Relaxed structures: BeZn3Se4

A uniaxial stress strained BeZn3Se4 along [001]. Positive strain is tensile. The atoms and the rest of the lattice relaxed, so that the only stress is the imposed one.

BeZn3Se4 (P-43m), relaxed in HSE06 (our DFT code):
{"group": "P-43m", "cell": {"a": 5.562}, "sites": [["Be", "1a", 0, 0, 0], ["Se", "4e", 0.2355, 0.2355, 0.2355], ["Zn", "3c", 0, 0.5, 0.5]]}

BeZn3Se4 (P-43m), relaxed in MS-B86bl (VASP):
{"group": "P-43m", "cell": {"a": 5.57}, "sites": [["Be", "1a", 0, 0, 0], ["Se", "4e", 0.2364, 0.2364, 0.2364], ["Zn", "3c", 0, 0.5, 0.5]]}

BeZn3Se4 (P-43m), -3% uniaxial strain along [001], relaxed in HSE06 (our DFT code):
{"group": "P-42m", "cell": {"a": 5.622, "c": 5.395}, "sites": [["Be", "1a", 0, 0, 0], ["Se", "4n", 0.2356, 0.2356, 0.2353], ["Zn", "1d", 0.5, 0.5, 0], ["Zn", "2f", 0, 0.5, 0.5]]}

BeZn3Se4 (P-43m), -3% uniaxial strain along [001], relaxed in PBEsol (VASP):
{"group": "P-42m", "cell": {"a": 5.573, "c": 5.347}, "sites": [["Be", "1a", 0, 0, 0], ["Se", "4n", 0.2364, 0.2364, 0.236], ["Zn", "1d", 0.5, 0.5, 0], ["Zn", "2f", 0, 0.5, 0.5]]}

BeZn3Se4 (P-43m), -3% uniaxial strain along [001], relaxed in r2SCAN (our DFT code):
{"group": "P-42m", "cell": {"a": 5.601, "c": 5.374}, "sites": [["Be", "1a", 0, 0, 0], ["Se", "4n", 0.2368, 0.2368, 0.2365], ["Zn", "1d", 0.5, 0.5, 0], ["Zn", "2f", 0, 0.5, 0.5]]}

BeZn3Se4 (P-43m), -3% uniaxial strain along [001], relaxed in MS-B86bl (VASP):
{"group": "P-42m", "cell": {"a": 5.626, "c": 5.403}, "sites": [["Be", "1a", 0, 0, 0], ["Se", "4n", 0.2365, 0.2365, 0.2362], ["Zn", "1d", 0.5, 0.5, 0], ["Zn", "2f", 0, 0.5, 0.5]]}

BeZn3Se4 (P-43m), -1.5% uniaxial strain along [001], relaxed in HSE06 (our DFT code):
{"group": "P-42m", "cell": {"a": 5.591, "c": 5.479}, "sites": [["Be", "1a", 0, 0, 0], ["Se", "4n", 0.2356, 0.2356, 0.2354], ["Zn", "1d", 0.5, 0.5, 0], ["Zn", "2f", 0, 0.5, 0.5]]}

BeZn3Se4 (P-43m), -1.5% uniaxial strain along [001], relaxed in PBEsol (VASP):
{"group": "P-42m", "cell": {"a": 5.543, "c": 5.43}, "sites": [["Be", "1a", 0, 0, 0], ["Se", "4n", 0.2364, 0.2364, 0.2362], ["Zn", "1d", 0.5, 0.5, 0], ["Zn", "2f", 0, 0.5, 0.5]]}

BeZn3Se4 (P-43m), -1.5% uniaxial strain along [001], relaxed in r2SCAN (our DFT code):
{"group": "P-42m", "cell": {"a": 5.57, "c": 5.457}, "sites": [["Be", "1a", 0, 0, 0], ["Se", "4n", 0.2368, 0.2368, 0.2366], ["Zn", "1d", 0.5, 0.5, 0], ["Zn", "2f", 0, 0.5, 0.5]]}

BeZn3Se4 (P-43m), -1.5% uniaxial strain along [001], relaxed in MS-B86bl (VASP):
{"group": "P-42m", "cell": {"a": 5.597, "c": 5.486}, "sites": [["Be", "1a", 0, 0, 0], ["Se", "4n", 0.2364, 0.2364, 0.2363], ["Zn", "1d", 0.5, 0.5, 0], ["Zn", "2f", 0, 0.5, 0.5]]}

BeZn3Se4 (P-43m), +1.5% uniaxial strain along [001], relaxed in HSE06 (our DFT code):
{"group": "P-42m", "cell": {"a": 5.533, "c": 5.645}, "sites": [["Be", "1a", 0, 0, 0], ["Se", "4n", 0.2355, 0.2355, 0.2357], ["Zn", "1d", 0.5, 0.5, 0], ["Zn", "2f", 0, 0.5, 0.5]]}

BeZn3Se4 (P-43m), +1.5% uniaxial strain along [001], relaxed in PBEsol (VASP):
{"group": "P-42m", "cell": {"a": 5.483, "c": 5.595}, "sites": [["Be", "1a", 0, 0, 0], ["Se", "4n", 0.2364, 0.2364, 0.2365], ["Zn", "1d", 0.5, 0.5, 0], ["Zn", "2f", 0, 0.5, 0.5]]}

BeZn3Se4 (P-43m), +1.5% uniaxial strain along [001], relaxed in r2SCAN (our DFT code):
{"group": "P-42m", "cell": {"a": 5.511, "c": 5.623}, "sites": [["Be", "1a", 0, 0, 0], ["Se", "4n", 0.2368, 0.2368, 0.2369], ["Zn", "1d", 0.5, 0.5, 0], ["Zn", "2f", 0, 0.5, 0.5]]}

BeZn3Se4 (P-43m), +1.5% uniaxial strain along [001], relaxed in MS-B86bl (VASP):
{"group": "P-42m", "cell": {"a": 5.545, "c": 5.653}, "sites": [["Be", "1a", 0, 0, 0], ["Se", "4n", 0.2364, 0.2364, 0.2365], ["Zn", "1d", 0.5, 0.5, 0], ["Zn", "2f", 0, 0.5, 0.5]]}

BeZn3Se4 (P-43m), +3% uniaxial strain along [001], relaxed in HSE06 (our DFT code):
{"group": "P-42m", "cell": {"a": 5.506, "c": 5.729}, "sites": [["Be", "1a", 0, 0, 0], ["Se", "4n", 0.2355, 0.2355, 0.2358], ["Zn", "1d", 0.5, 0.5, 0], ["Zn", "2f", 0, 0.5, 0.5]]}

BeZn3Se4 (P-43m), +3% uniaxial strain along [001], relaxed in PBEsol (VASP):
{"group": "P-42m", "cell": {"a": 5.455, "c": 5.678}, "sites": [["Be", "1a", 0, 0, 0], ["Se", "4n", 0.2364, 0.2364, 0.2366], ["Zn", "1d", 0.5, 0.5, 0], ["Zn", "2f", 0, 0.5, 0.5]]}

BeZn3Se4 (P-43m), +3% uniaxial strain along [001], relaxed in r2SCAN (our DFT code):
{"group": "P-42m", "cell": {"a": 5.484, "c": 5.706}, "sites": [["Be", "1a", 0, 0, 0], ["Se", "4n", 0.2368, 0.2368, 0.237], ["Zn", "1d", 0.5, 0.5, 0], ["Zn", "2f", 0, 0.5, 0.5]]}

BeZn3Se4 (P-43m), +3% uniaxial strain along [001], relaxed in MS-B86bl (VASP):
{"group": "P-42m", "cell": {"a": 5.523, "c": 5.737}, "sites": [["Be", "1a", 0, 0, 0], ["Se", "4n", 0.2365, 0.2365, 0.2366], ["Zn", "1d", 0.5, 0.5, 0], ["Zn", "2f", 0, 0.5, 0.5]]}

BeZn3Se4 (P-43m), +3% uniaxial strain along [001], other dimensions held, relaxed in HSE06 (our DFT code):
{"group": "P-42m", "cell": {"a": 5.562, "c": 5.729}, "sites": [["Be", "1a", 0, 0, 0], ["Se", "4n", 0.2357, 0.2357, 0.2359], ["Zn", "1d", 0.5, 0.5, 0], ["Zn", "2f", 0, 0.5, 0.5]]}

BeZn3Se4 (P-43m), +3% uniaxial strain along [001], other dimensions held, relaxed in PBEsol (VASP):
{"group": "P-42m", "cell": {"a": 5.512, "c": 5.678}, "sites": [["Be", "1a", 0, 0, 0], ["Se", "4n", 0.2366, 0.2366, 0.2367], ["Zn", "1d", 0.5, 0.5, 0], ["Zn", "2f", 0, 0.5, 0.5]]}

BeZn3Se4 (P-43m), +3% uniaxial strain along [001], other dimensions held, relaxed in r2SCAN (our DFT code):
{"group": "P-42m", "cell": {"a": 5.54, "c": 5.706}, "sites": [["Be", "1a", 0, 0, 0], ["Se", "4n", 0.237, 0.237, 0.2371], ["Zn", "1d", 0.5, 0.5, 0], ["Zn", "2f", 0, 0.5, 0.5]]}

BeZn3Se4 (P-43m), +3% uniaxial strain along [001], other dimensions held, relaxed in MS-B86bl (VASP):
{"group": "P-42m", "cell": {"a": 5.57, "c": 5.737}, "sites": [["Be", "1a", 0, 0, 0], ["Se", "4n", 0.2366, 0.2366, 0.2367], ["Zn", "1d", 0.5, 0.5, 0], ["Zn", "2f", 0, 0.5, 0.5]]}
